Relaxed structures: P63/mcm Zr5Al3C(10-10) on F-43m GaAs(110)

1 cell of Zr5Al3C(10-10) on 2 of GaAs(110), with [0001] along [001]; the film is strained by +0.6% and −3.7% in the plane and +1.0% along its normal. The learned potential PET-MAD placed the film on the substrate, for up to three pairs of terminations. DFT then relaxed up to 6 Å on each side of the interface, with the rest of the substrate held and the rest of the film rigid, and the same atoms of each slab alone.

The interface (12 Al, 24 As, 4 C, 24 Ga and 20 Zr atoms), relaxed in r2SCAN+rVV10:
84
Lattice="0 5.6497 0 -7.9899 0 0 0 0 50.4" pbc="T T F"
As -4.003 1.229 6.758
As -0.008 1.229 6.758
Ga -6 2.421 7.427
Ga -2.005 2.421 7.427
Ga -3.996 0.015 8.911
Ga -0.001 0.015 8.911
As -5.995 4.246 9.011
As -2 4.246 9.011
As -3.996 1.387 10.977
As -0.001 1.387 10.977
Ga -5.992 2.811 11.009
Ga -1.998 2.811 11.009
Ga -3.995 0 12.99
Ga 0 0 12.99
As -5.992 4.237 12.99
As -1.998 4.237 12.99
As -3.995 1.412 14.988
As 0 1.412 14.988
Ga -5.992 2.825 14.988
Ga -1.998 2.825 14.988
Ga -3.995 0 16.985
Ga 0 0 16.985
As -5.992 4.237 16.985
As -1.998 4.237 16.985
As -3.995 1.412 18.983
As 0 1.412 18.983
Ga -5.992 2.825 18.983
Ga -1.998 2.825 18.983
Ga -3.995 0 20.98
Ga 0 0 20.98
As -5.992 4.237 20.98
As -1.998 4.237 20.98
As -3.995 1.412 22.978
As 0 1.412 22.978
Ga -5.992 2.825 22.978
Ga -1.998 2.825 22.978
As -5.996 4.285 24.902
Ga -3.968 5.614 24.933
Ga -0.017 5.638 24.964
As -1.985 4.198 25.069
As -4.034 1.449 26.841
As -7.945 1.403 26.944
Ga -6.014 2.874 26.85
Ga -1.983 2.739 27.101
As -5.927 4.227 28.917
Ga -4.232 0.451 29.007
Ga -7.54 0.529 29.173
As -2.024 2.996 29.562
Al -6.026 2.271 30.496
Al -1.506 5.318 30.476
Zr -4.006 4.143 30.994
Zr -3.564 1.321 31.463
Zr -0.662 2.632 31.911
Zr -6.898 5.452 31.897
C -7.738 1.246 33.482
Zr -5.944 2.652 33.483
C -7.768 4.075 33.491
Al -4.568 5.371 33.542
Zr -1.588 5.548 33.475
Al -3.01 2.952 33.556
Zr -0.686 2.702 35.114
Zr -6.868 5.497 35.121
Zr -3.769 1.296 35.834
Zr -3.772 4.117 35.984
Al -6.183 2.646 36.415
Al -1.364 5.586 36.412
Al -2.184 2.647 37.835
Al -5.355 5.589 37.838
Zr -7.765 4.122 38.266
Zr -7.767 1.292 38.415
Zr -4.692 2.717 39.113
Zr -2.846 5.518 39.114
C -3.772 1.292 40.714
Zr -1.962 2.681 40.734
Al -7.028 2.824 40.746
C -3.771 4.119 40.718
Al -0.516 5.406 40.745
Zr -5.583 5.553 40.737
Zr -4.699 2.717 42.297
Zr -2.841 5.522 42.297
Zr -7.768 1.29 43.032
Zr -7.758 4.12 43.227
Al -2.208 2.661 43.669
Al -5.329 5.59 43.672

The strained slab of P63/mcm Zr5Al3C(10-10) alone (12 Al, 4 C and 20 Zr atoms), relaxed in r2SCAN+rVV10:
36
Lattice="0 5.6497 0 -7.9899 0 0 0 0 26.88" pbc="T T F"
Al -6.187 2.532 6.884
Al -1.325 5.545 6.881
Zr -3.81 4.108 7.258
Zr -3.719 1.272 7.553
Zr -0.686 2.699 8.233
Zr -6.828 5.49 8.235
C -7.752 1.269 9.815
Zr -5.941 2.641 9.827
Al -3.01 2.85 9.805
C -7.753 4.092 9.81
Al -4.509 5.361 9.807
Zr -1.573 5.557 9.827
Zr -0.678 2.702 11.436
Zr -6.84 5.49 11.438
Zr -3.757 1.278 12.153
Zr -3.759 4.099 12.303
Al -6.17 2.628 12.733
Al -1.351 5.568 12.73
Al -2.172 2.629 14.153
Al -5.342 5.571 14.157
Zr -7.752 4.104 14.585
Zr -7.754 1.274 14.734
Zr -4.68 2.699 15.431
Zr -2.833 5.5 15.432
C -3.759 1.274 17.032
C -3.759 4.101 17.037
Zr -1.95 2.663 17.053
Al -7.015 2.806 17.065
Al -0.503 5.388 17.064
Zr -5.57 5.535 17.056
Zr -4.686 2.699 18.616
Zr -2.828 5.505 18.615
Zr -7.755 1.272 19.351
Zr -7.745 4.102 19.546
Al -2.195 2.643 19.988
Al -5.317 5.572 19.991
